Relaxed structures: P-6m2 WN(10-10) on P-6m2 TaN(10-10)

1 cell of WN(10-10) on 1 of TaN(10-10), with [1-210] along [0001]; the film is strained by +1.5% and +1.3% in the plane and −0.9% along its normal. The learned potential PET-MAD placed the film on the substrate, for up to three pairs of terminations. DFT then relaxed up to 6 Å on each side of the interface, with the rest of the substrate held and the rest of the film rigid, and the same atoms of each slab alone.

The interface (10 N, 5 Ta and 5 W atoms), relaxed in r2SCAN+rVV10:
20
Lattice="2.8808 0 0 0 2.9305 0 0 0 35.84" pbc="T T F"
Ta 0.001 0.002 6.592
N 1.439 1.467 7.426
Ta 0.002 1.465 9.11
N 1.438 2.929 9.961
Ta 0 0 11.643
N 1.44 1.465 12.489
Ta 0 1.465 14.183
N 1.44 2.93 15.033
Ta 2.88 2.929 16.745
N 1.44 1.464 17.4
N 2.88 2.928 18.983
W 1.44 1.452 19.537
N 1.44 0.026 21.224
W 2.88 1.507 22.002
N 2.88 0.035 23.652
W 1.44 1.5 24.461
N 1.44 0.037 26.081
W 2.878 1.5 26.919
N 0.001 0.034 28.563
W 1.44 1.499 29.247

The strained slab of P-6m2 WN(10-10) alone (5 N and 5 W atoms), relaxed in r2SCAN+rVV10:
10
Lattice="2.8808 0 0 0 2.9305 0 0 0 24" pbc="T T F"
N 2.874 0.02 6.806
W 1.43 1.485 7.491
N 1.434 0.021 9.152
W 2.876 1.486 9.902
N 2.874 0.022 11.565
W 1.434 1.487 12.375
N 1.434 0.024 13.995
W 2.873 1.487 14.833
N 2.876 0.021 16.477
W 1.435 1.486 17.16
